Relaxed structures: R-3m Bi(0001) on Fm-3m BaF2(111)

7 cells of Bi(0001) on 7 of BaF2(111), with [14-50] along [2-31]; the film is strained by −3.8% and −3.8% in the plane and +6.0% along its normal. The learned potential PET-MAD placed the film on the substrate, for up to three pairs of terminations. DFT then relaxed up to 6 Å on each side of the interface, with the rest of the substrate held and the rest of the film rigid, and the same atoms of each slab alone.

The interface (Ba42Bi42F84), relaxed in r2SCAN+rVV10:
168
Lattice="-2.1762 11.3079 0 -8.7048 -7.5386 0 0 0 46.08" pbc="T T F"
F -6.528 -3.771 6.66
F -8.704 -0.002 6.66
F -4.352 -0.002 6.66
F -6.528 3.768 6.66
F -2.176 3.768 6.66
F -4.352 7.537 6.66
F -2.176 11.306 6.66
Ba -8.708 -2.518 7.485
Ba -4.355 -2.518 7.485
Ba -6.532 1.251 7.485
Ba -2.179 1.251 7.485
Ba -8.708 5.02 7.485
Ba -4.355 5.02 7.485
Ba -2.179 8.79 7.485
F -8.706 -5.029 8.393
F -6.529 -1.26 8.393
F -2.177 -1.26 8.393
F -8.706 2.509 8.393
F -4.353 2.509 8.393
F -6.529 6.278 8.393
F -2.177 6.278 8.393
F -8.704 -2.511 10.129
F -4.352 -2.511 10.129
F -6.528 1.258 10.129
F -2.175 1.258 10.129
F -8.704 5.028 10.129
F -4.352 5.028 10.129
F -2.175 8.797 10.129
Ba -8.709 -5.026 11.039
Ba -6.533 -1.257 11.039
Ba -2.181 -1.257 11.039
Ba -8.709 2.512 11.039
Ba -4.357 2.512 11.039
Ba -6.533 6.282 11.039
Ba -2.181 6.282 11.039
F -6.529 -3.769 11.94
F -8.705 0 11.94
F -4.352 0 11.94
F 0 0 11.94
F -6.529 3.769 11.94
F -2.176 3.769 11.94
F -4.352 7.539 11.94
F -8.705 -5.026 13.717
F -6.529 -1.256 13.717
F -2.176 -1.256 13.717
F -8.705 2.513 13.717
F -4.352 2.513 13.717
F -6.529 6.282 13.717
F -2.176 6.282 13.717
Ba -6.529 -3.769 14.605
Ba -8.705 0 14.605
Ba -4.352 0 14.605
Ba 0 0 14.605
Ba -6.529 3.769 14.605
Ba -2.176 3.769 14.605
Ba -4.352 7.539 14.605
F -8.705 -2.513 15.494
F -4.352 -2.513 15.494
F -6.529 1.256 15.494
F -2.176 1.256 15.494
F -8.705 5.026 15.494
F -4.352 5.026 15.494
F -2.176 8.795 15.494
F -6.529 -3.769 17.27
F -8.705 0 17.27
F -4.352 0 17.27
F 0 0 17.27
F -6.529 3.769 17.27
F -2.176 3.769 17.27
F -4.352 7.539 17.27
Ba -8.705 -2.513 18.159
Ba -4.352 -2.513 18.159
Ba -6.529 1.256 18.159
Ba -2.176 1.256 18.159
Ba -8.705 5.026 18.159
Ba -4.352 5.026 18.159
Ba -2.176 8.795 18.159
F -8.705 -5.026 19.047
F -6.529 -1.256 19.047
F -2.176 -1.256 19.047
F -8.705 2.513 19.047
F -4.352 2.513 19.047
F -6.529 6.282 19.047
F -2.176 6.282 19.047
F -8.705 -2.513 20.824
F -4.352 -2.513 20.824
F -6.529 1.256 20.824
F -2.176 1.256 20.824
F -8.705 5.026 20.824
F -4.352 5.026 20.824
F -2.176 8.795 20.824
Ba -8.708 -5.027 21.721
Ba -6.529 -1.257 21.722
Ba -2.176 -1.258 21.722
Ba -8.706 2.512 21.718
Ba -4.351 2.514 21.721
Ba -6.53 6.282 21.722
Ba -2.176 6.279 21.721
F -6.532 -3.771 22.635
F -8.705 -0.001 22.626
F -4.351 0.003 22.634
F 0 0 22.627
F -6.528 3.768 22.626
F -2.176 3.768 22.643
F -4.35 7.535 22.635
F -8.71 -5.022 24.366
F -6.529 -1.255 24.367
F -2.172 -1.258 24.368
F -8.704 2.512 24.361
F -4.344 2.515 24.366
F -6.53 6.278 24.368
F -2.176 6.273 24.365
Ba -6.542 -3.777 25.271
Ba -8.703 0.001 25.268
Ba -4.35 0.012 25.269
Ba -10.878 3.766 25.269
Ba -6.53 3.765 25.267
Ba -2.175 3.768 25.29
Ba -4.341 7.527 25.27
F -4.352 -2.514 26.01
F -8.707 -2.499 26.091
F -2.16 1.25 26.09
F -6.519 1.263 26.087
F -8.716 5.028 26.089
F -4.364 5.014 26.089
F -2.173 8.78 26.088
Bi -8.418 -4.161 29.018
Bi -3.738 1.79 29.021
Bi -3.099 6.074 29.021
Bi -4.358 -2.536 29.065
Bi -7.768 0.142 29.068
Bi -7.152 4.478 29.066
Bi -2.511 10.385 29.068
Bi -5.945 -4.508 30.742
Bi -9.334 -1.836 30.733
Bi -5.278 -0.18 30.744
Bi -1.268 1.423 30.733
Bi -8.713 2.488 30.733
Bi -4.657 4.116 30.732
Bi -4.037 8.39 30.748
Bi -7.483 -6.48 33.38
Bi -6.861 -2.17 33.381
Bi -2.82 -0.558 33.382
Bi -6.24 2.137 33.381
Bi -2.198 3.752 33.385
Bi -5.621 6.444 33.381
Bi -1.576 8.058 33.381
Bi -8.416 -4.146 35.063
Bi -4.374 -2.53 35.063
Bi -7.794 0.162 35.063
Bi -3.752 1.778 35.063
Bi -7.172 4.47 35.063
Bi -3.131 6.085 35.063
Bi -2.509 10.393 35.063
Bi -5.936 -4.508 37.729
Bi -9.356 -1.815 37.729
Bi -5.315 -0.2 37.729
Bi -1.273 1.415 37.729
Bi -8.734 2.492 37.729
Bi -4.693 4.108 37.729
Bi -4.071 8.416 37.729
Bi -7.489 -6.481 39.416
Bi -6.867 -2.173 39.416
Bi -2.826 -0.558 39.416
Bi -6.245 2.135 39.416
Bi -2.204 3.75 39.416
Bi -5.624 6.442 39.416
Bi -1.582 8.058 39.416

The strained slab of R-3m Bi(0001) alone (Bi42), relaxed in r2SCAN+rVV10:
42
Lattice="-2.1762 11.3079 0 -8.7048 -7.5386 0 0 0 24" pbc="T T F"
Bi -8.411 -4.148 6.808
Bi -4.37 -2.532 6.808
Bi -7.789 0.16 6.808
Bi -3.748 1.776 6.808
Bi -7.167 4.468 6.808
Bi -3.126 6.083 6.808
Bi -2.504 10.391 6.808
Bi -5.923 -4.506 8.498
Bi -9.342 -1.813 8.498
Bi -5.301 -0.198 8.498
Bi -1.26 1.417 8.498
Bi -8.721 2.494 8.498
Bi -4.679 4.11 8.498
Bi -4.058 8.417 8.498
Bi -6.856 -2.181 11.158
Bi -2.815 -0.566 11.158
Bi -6.235 2.127 11.158
Bi -2.193 3.742 11.158
Bi -9.654 4.819 11.158
Bi -5.613 6.434 11.158
Bi -1.571 8.05 11.158
Bi -8.41 -4.153 12.839
Bi -4.368 -2.538 12.839
Bi -7.788 0.154 12.839
Bi -3.746 1.77 12.839
Bi -7.166 4.462 12.839
Bi -3.125 6.078 12.839
Bi -2.503 10.385 12.839
Bi -5.93 -4.515 15.504
Bi -9.35 -1.823 15.504
Bi -5.309 -0.208 15.504
Bi -1.267 1.408 15.504
Bi -8.728 2.485 15.504
Bi -4.687 4.1 15.504
Bi -4.065 8.408 15.504
Bi -6.861 -2.181 17.192
Bi -2.82 -0.565 17.192
Bi -6.239 2.127 17.192
Bi -2.198 3.743 17.192
Bi -9.659 4.819 17.192
Bi -5.618 6.435 17.192
Bi -1.576 8.05 17.192
